Relaxed structures: Fm-3m Al(100) on Fdd2 Ag2O3(010)

12 cells of Al(100) on 5 of Ag2O3(010), with [011] along [101]; the film is strained by +1.8% and −1.8% in the plane and +0.2% along its normal. The learned potential PET-MAD placed the film on the substrate, for up to three pairs of terminations. DFT then relaxed up to 6 Å on each side of the interface, with the rest of the substrate held and the rest of the film rigid, and the same atoms of each slab alone.

The interface (Ag70Al72O105), relaxed in r2SCAN+rVV10:
247
Lattice="1.8104 5.2388 0 -16.294 5.2388 0 0 0 48" pbc="T T F"
O -4.629 2.629 7.26
O -1.008 2.629 7.26
O -13.681 7.867 7.26
O -10.06 7.867 7.26
O -6.439 7.867 7.26
Ag -9.634 3.938 7.731
Ag -6.013 3.938 7.731
Ag -2.392 3.938 7.731
Ag 1.229 3.938 7.731
Ag -11.444 9.177 7.731
O -14.692 5.263 8.006
O -11.071 5.263 8.006
O -7.45 5.263 8.006
O -3.829 5.263 8.006
O -0.208 5.263 8.006
Ag -4.445 1.435 8.822
Ag -0.824 1.435 8.822
Ag -13.497 6.674 8.822
Ag -9.877 6.674 8.822
Ag -6.256 6.674 8.822
O -6.669 2.783 9.407
O -3.048 2.783 9.407
O 0.573 2.783 9.407
O -12.1 8.021 9.407
O -8.479 8.021 9.407
O -0.421 0.175 10.416
O -13.094 5.414 10.416
O -9.474 5.414 10.416
O -5.853 5.414 10.416
O -2.232 5.414 10.416
Ag -10.863 3.993 10.902
Ag -7.242 3.993 10.902
Ag -3.621 3.993 10.902
Ag 0 3.993 10.902
Ag -12.673 9.232 10.902
O -4.884 2.618 11.527
O -1.263 2.618 11.527
O -13.936 7.856 11.527
O -10.315 7.856 11.527
O -6.694 7.857 11.527
Ag -3.643 1.219 12.112
Ag -0.022 1.219 12.112
Ag -12.695 6.458 12.112
Ag -9.074 6.458 12.112
Ag -5.453 6.458 12.112
O -14.897 5.058 12.57
O -11.276 5.058 12.57
O -7.655 5.058 12.57
O -4.035 5.058 12.57
O -0.414 5.058 12.57
O -6.75 2.439 13.669
O -3.129 2.439 13.669
O 0.492 2.439 13.669
O -12.182 7.678 13.669
O -8.561 7.678 13.669
Ag -11.764 3.855 14.13
Ag -8.143 3.855 14.13
Ag -4.522 3.855 14.13
Ag -0.901 3.855 14.13
Ag -13.574 9.094 14.13
O -13.016 5.239 14.732
O -9.395 5.239 14.732
O -5.774 5.239 14.732
O -2.153 5.239 14.732
O 1.468 5.239 14.732
Ag -2.712 1.383 15.334
Ag -15.385 6.622 15.334
Ag -11.764 6.622 15.334
Ag -8.143 6.622 15.334
Ag -4.522 6.622 15.334
O -8.561 2.8 15.795
O -4.94 2.8 15.795
O -1.319 2.8 15.795
O -13.992 8.039 15.795
O -10.371 8.039 15.795
O -14.897 5.419 16.894
O -11.276 5.419 16.894
O -7.655 5.419 16.894
O -4.035 5.419 16.894
O -0.414 5.419 16.894
Ag -9.048 4.003 17.355
Ag -5.427 4.003 17.355
Ag -1.806 4.003 17.355
Ag -14.479 9.242 17.355
Ag -10.858 9.242 17.355
O -6.679 2.619 17.957
O -3.058 2.619 17.957
O 0.562 2.619 17.957
O -12.111 7.858 17.957
O -8.49 7.858 17.957
Ag -1.806 1.236 18.559
Ag -14.479 6.475 18.559
Ag -10.858 6.475 18.559
Ag -7.238 6.475 18.559
Ag -3.617 6.475 18.559
O -13.087 5.058 19.02
O -9.466 5.058 19.02
O -5.845 5.058 19.02
O -2.224 5.058 19.02
O 1.397 5.058 19.02
O -4.94 2.439 20.119
O -1.319 2.439 20.119
O -13.992 7.678 20.119
O -10.371 7.678 20.119
O -6.75 7.678 20.119
Ag -9.953 3.855 20.58
Ag -6.332 3.855 20.58
Ag -2.712 3.855 20.58
Ag 0.909 3.855 20.58
Ag -11.764 9.094 20.58
O -14.826 5.239 21.182
O -11.205 5.239 21.182
O -7.585 5.239 21.182
O -3.964 5.239 21.182
O -0.343 5.239 21.182
Ag -0.901 1.383 21.784
Ag -13.574 6.622 21.784
Ag -9.953 6.622 21.784
Ag -6.332 6.622 21.784
Ag -2.712 6.622 21.784
O -6.75 2.8 22.245
O -3.129 2.8 22.245
O 0.492 2.8 22.245
O -12.181 8.039 22.245
O -8.561 8.039 22.245
O -0.414 0.18 23.344
O -13.087 5.419 23.344
O -9.466 5.419 23.344
O -5.845 5.419 23.344
O -2.224 5.419 23.344
Ag -10.887 3.997 23.81
Ag -7.244 3.998 23.796
Ag -3.64 4.006 23.781
Ag -0.024 3.976 23.828
Ag -12.681 9.312 23.785
O -4.882 2.587 24.403
O -1.321 2.582 24.432
O -6.702 7.838 24.428
O -13.896 7.906 24.432
O -10.293 7.795 24.564
Ag -12.361 6.639 24.911
Ag -5.427 6.45 25.025
Ag -0.097 1.17 25.058
Ag -8.927 6.423 25.067
Ag -1.85 6.408 25.096
O -4.101 5.001 25.545
O -0.551 4.93 25.605
O -15.035 5.001 25.571
O -11.198 5.019 25.576
O -7.613 4.965 25.551
Ag -5.533 3.601 26.394
Ag -2.194 3.635 26.44
Ag -9.118 3.7 26.455
Ag -14.571 8.685 26.461
Ag -10.796 8.927 26.593
O -5.107 7.31 26.855
O 0.086 1.914 27.011
O -3.354 1.884 27.126
O -8.587 7.294 27.053
Ag -13.916 6.014 27.161
O -12.223 7.593 27.541
Ag -10.701 5.734 27.6
Ag -0.043 5.034 27.782
Ag -4.364 5.572 27.994
Al -0.402 2.523 28.537
Ag -7.311 3.474 28.513
Al -8.025 7.009 28.644
Al -3.574 1.947 28.832
Al -12.479 7.921 29.181
O -6.56 6.344 29.313
O -1.964 2.717 29.361
O -2.479 5.742 29.51
O -9.378 6.127 29.613
O 0.429 1.34 29.66
O -4.31 3.415 29.667
O -8.354 8.481 29.728
O -13.941 8.74 29.818
Al 1.347 4.995 29.924
O -13.073 6.37 29.928
O -11.071 8.642 29.961
Al -2.696 4.164 30.192
Al -8.95 4.46 30.274
Al -5.875 3.572 30.537
Al -9.693 7.652 30.639
Al -14.556 7.219 30.687
Al -12.778 4.941 30.927
Al -6.058 6.569 30.954
Al -0.871 0.351 32.661
Al -8.028 5.616 32.738
Al -3.481 1.264 32.78
Al -6.093 2.132 32.798
Al 0.194 2.937 32.8
Al -8.896 3.013 32.8
Al -2.521 3.858 32.8
Al -5.264 4.766 32.821
Al -10.74 6.457 32.839
Al -14.447 4.755 32.912
Al -11.556 3.841 32.961
Al -13.412 7.354 33.046
Al -1.664 2.105 34.778
Al -4.336 2.987 34.812
Al -7.082 3.877 34.759
Al -9.785 4.75 34.823
Al -0.758 4.746 34.763
Al -3.422 5.618 34.793
Al -15.287 6.49 34.842
Al -6.157 6.491 34.781
Al -8.863 7.329 34.831
Al -11.584 8.233 34.841
Al -14.396 9.12 34.822
Al -12.525 5.597 34.868
Al -0.749 0.372 36.816
Al -3.464 1.245 36.816
Al -6.18 2.118 36.816
Al -8.896 2.991 36.816
Al 0.157 2.991 36.816
Al -11.611 3.864 36.816
Al -2.559 3.864 36.816
Al -14.327 4.737 36.816
Al -5.275 4.737 36.816
Al -7.99 5.61 36.816
Al -10.706 6.484 36.816
Al -13.422 7.357 36.816
Al -1.655 2.116 38.83
Al -4.371 2.99 38.83
Al -7.086 3.863 38.83
Al -9.802 4.736 38.83
Al -0.75 4.736 38.83
Al -12.518 5.609 38.83
Al -3.465 5.609 38.83
Al -15.233 6.482 38.83
Al -6.181 6.482 38.83
Al -8.897 7.355 38.83
Al -11.612 8.228 38.83
Al -14.328 9.101 38.83
Al -0.748 0.369 40.862
Al -3.464 1.242 40.862
Al -6.179 2.115 40.862
Al -8.895 2.988 40.862
Al 0.157 2.988 40.862
Al -11.611 3.862 40.862
Al -2.559 3.862 40.862
Al -14.326 4.735 40.862
Al -5.274 4.735 40.862
Al -7.99 5.608 40.862
Al -10.706 6.481 40.862
Al -13.421 7.354 40.862

The strained slab of Fm-3m Al(100) alone (Al72), relaxed in r2SCAN+rVV10:
72
Lattice="1.8104 5.2388 0 -16.294 5.2388 0 0 0 24" pbc="T T F"
Al -1.609 2.047 6.968
Al -4.324 2.92 6.968
Al -7.04 3.793 6.968
Al -9.756 4.666 6.968
Al -0.703 4.666 6.969
Al -12.471 5.539 6.968
Al -3.419 5.539 6.968
Al -15.187 6.412 6.968
Al -6.135 6.412 6.968
Al -8.85 7.285 6.969
Al -11.566 8.159 6.968
Al -14.282 9.032 6.968
Al -0.704 0.3 8.989
Al -3.419 1.173 8.989
Al -6.135 2.047 8.989
Al -8.851 2.92 8.989
Al 0.202 2.92 8.989
Al -11.566 3.793 8.989
Al -2.514 3.793 8.989
Al -14.282 4.666 8.989
Al -5.23 4.666 8.989
Al -7.945 5.539 8.989
Al -10.661 6.412 8.989
Al -13.377 7.285 8.989
Al -1.609 2.047 11.012
Al -4.325 2.92 11.012
Al -7.04 3.793 11.012
Al -9.756 4.667 11.012
Al -0.704 4.667 11.012
Al -12.472 5.54 11.012
Al -3.419 5.54 11.012
Al -15.187 6.413 11.012
Al -6.135 6.413 11.012
Al -8.851 7.286 11.012
Al -11.566 8.159 11.012
Al -14.282 9.032 11.012
Al -0.704 0.301 13.01
Al -3.419 1.174 13.01
Al -6.135 2.047 13.01
Al -8.851 2.92 13.01
Al 0.202 2.92 13.01
Al -11.566 3.793 13.01
Al -2.514 3.793 13.01
Al -14.282 4.667 13.01
Al -5.23 4.667 13.01
Al -7.946 5.54 13.01
Al -10.661 6.413 13.01
Al -13.377 7.286 13.01
Al -1.61 2.046 15.024
Al -4.326 2.919 15.024
Al -7.041 3.792 15.024
Al -9.757 4.665 15.024
Al -0.705 4.665 15.024
Al -12.473 5.538 15.024
Al -3.42 5.538 15.024
Al -15.188 6.411 15.024
Al -6.136 6.411 15.024
Al -8.852 7.285 15.024
Al -11.567 8.158 15.024
Al -14.283 9.031 15.024
Al -0.703 0.298 17.056
Al -3.419 1.171 17.056
Al -6.134 2.045 17.056
Al -8.85 2.918 17.056
Al 0.202 2.918 17.056
Al -11.566 3.791 17.056
Al -2.514 3.791 17.056
Al -14.281 4.664 17.056
Al -5.229 4.664 17.056
Al -7.945 5.537 17.056
Al -10.661 6.41 17.056
Al -13.376 7.283 17.056
